Relaxed crystal structures

Rb2KAlP2 (Ibam), relaxed in r2SCAN+rVV10:
{"group": "Ibam", "cell": {"a": 7.476, "b": 14.748, "c": 6.466}, "sites": [["Rb", "8j", 0.2312, 0.3213, 0], ["K", "4a", 0, 0, 0.25], ["Al", "4b", 0.5, 0, 0.25], ["P", "8j", 0.1759, 0.5869, 0]]}

Ca3AlP3 (Pnma), relaxed in r2SCAN+rVV10:
{"group": "Pnma", "cell": {"a": 11.924, "b": 4.066, "c": 13.022}, "sites": [["Ca", "4c", 0.2723, 0.25, 0.2897], ["Ca", "4c", 0.5706, 0.25, 0.3954], ["Ca", "4c", 0.3536, 0.25, -0.0001], ["Al", "4c", 0.5575, 0.25, 0.7975], ["P", "4c", 0.5992, 0.25, 0.6173], ["P", "4c", 0.7415, 0.25, 0.8734], ["P", "4c", 0.0408, 0.25, 0.3508]]}
